Relaxed structures: C2/m TaAs2(100) on P63/mmc NiSb(0001)

2 cells of TaAs2(100) on 4 of NiSb(0001), with [010] along [1-100]; the film is strained by +0.6% and −0.5% in the plane and +0.1% along its normal. The learned potential PET-MAD placed the film on the substrate, for up to three pairs of terminations. DFT then relaxed up to 6 Å on each side of the interface, with the rest of the substrate held and the rest of the film rigid, and the same atoms of each slab alone.

The interface (24 As, 20 Ni, 20 Sb and 12 Ta atoms), relaxed in r2SCAN+rVV10:
76
Lattice="0 6.7807 0 -7.8296 0 0 0 0 38.4" pbc="T T F"
Sb -5.872 1.128 7.625
Sb -1.957 1.128 7.625
Sb -3.914 4.518 7.625
Sb 0 4.518 7.625
Ni -5.87 3.389 8.843
Ni -1.956 3.389 8.843
Ni -7.828 6.779 8.843
Ni -3.913 6.779 8.843
Sb -7.827 2.261 10.037
Sb -3.913 2.261 10.037
Sb -5.87 5.651 10.037
Sb -1.955 5.651 10.037
Ni -5.874 3.389 11.383
Ni -1.959 3.389 11.383
Ni -3.916 6.779 11.383
Ni -0.001 6.779 11.383
Sb -5.872 1.13 12.629
Sb -1.957 1.13 12.629
Sb -3.915 4.52 12.629
Sb 0 4.52 12.629
Ni -3.915 0 13.904
Ni 0 0 13.904
Ni -5.872 3.39 13.904
Ni -1.957 3.39 13.904
Sb -0.004 2.234 15.161
Sb -3.888 2.278 15.177
Sb -5.88 5.65 15.186
Sb -1.987 5.651 15.172
Ni -5.888 3.333 16.35
Ni -3.952 0.074 16.531
Ni -1.868 3.363 16.47
Ni -0.056 6.674 16.468
Sb -3.883 4.537 17.616
Sb -6.046 1.08 17.733
Sb -1.885 1.117 17.73
Sb -7.787 4.436 17.867
Ni -5.798 3.385 18.793
Ni -3.973 1.549 18.898
Ni 0 6.715 19.094
Ni -2.061 3.37 19.154
As -4.08 3.308 20.395
As -4.082 6.641 20.412
As -0.9 1.63 20.532
As -1.024 5.102 20.516
Ta -6.084 1.585 20.766
Ta -6.104 5.052 20.76
Ta -2.121 3.357 22.246
As -7.278 3.332 22.345
Ta -2.169 6.732 22.286
As -7.332 6.709 22.389
As -4.206 1.643 22.739
As -4.223 5.039 22.782
As -1.678 1.657 24.317
As -1.68 5.029 24.319
As -6.434 3.341 24.676
As -6.439 6.734 24.668
Ta -3.751 3.339 24.809
Ta -3.748 6.732 24.827
Ta -7.659 1.647 26.319
Ta -7.659 5.038 26.319
As -4.982 1.646 26.434
As -4.982 5.036 26.434
As -1.902 3.341 26.861
As -1.902 6.732 26.861
As -7.186 3.342 28.35
As -7.186 6.733 28.35
As -4.088 1.643 28.735
As -4.088 5.034 28.735
Ta -1.427 1.646 28.935
Ta -1.427 5.036 28.935
Ta -5.371 3.339 30.256
Ta -5.371 6.729 30.256
As -2.699 3.339 30.558
As -2.699 6.729 30.558
As -7.216 1.641 30.826
As -7.216 5.031 30.826

The strained slab of C2/m TaAs2(100) alone (24 As and 12 Ta atoms), relaxed in r2SCAN+rVV10:
36
Lattice="0 6.7807 0 -7.8296 0 0 0 0 24" pbc="T T F"
As -4.248 3.314 6.67
As -4.248 6.705 6.67
As -0.892 1.618 6.955
As -0.892 5.008 6.956
Ta -6.048 1.618 7.321
Ta -6.048 5.009 7.321
Ta -2.151 3.313 8.643
Ta -2.151 6.703 8.643
As -7.348 3.313 8.83
As -7.348 6.704 8.83
As -4.19 1.618 9.188
As -4.19 5.008 9.188
As -1.67 1.618 10.716
As -1.67 5.008 10.716
As -6.418 3.313 11.127
As -6.418 6.704 11.127
Ta -3.733 3.313 11.25
Ta -3.733 6.703 11.25
Ta -7.651 1.619 12.754
Ta -7.651 5.009 12.754
As -4.974 1.617 12.869
As -4.974 5.008 12.869
As -1.894 3.312 13.296
As -1.894 6.703 13.296
As -7.178 3.313 14.785
As -7.178 6.704 14.785
As -4.08 1.615 15.17
As -4.08 5.005 15.17
Ta -1.419 1.617 15.37
Ta -1.419 5.008 15.37
Ta -5.363 3.31 16.691
Ta -5.363 6.7 16.691
As -2.691 3.31 16.993
As -2.691 6.7 16.993
As -7.208 1.612 17.261
As -7.208 5.002 17.261
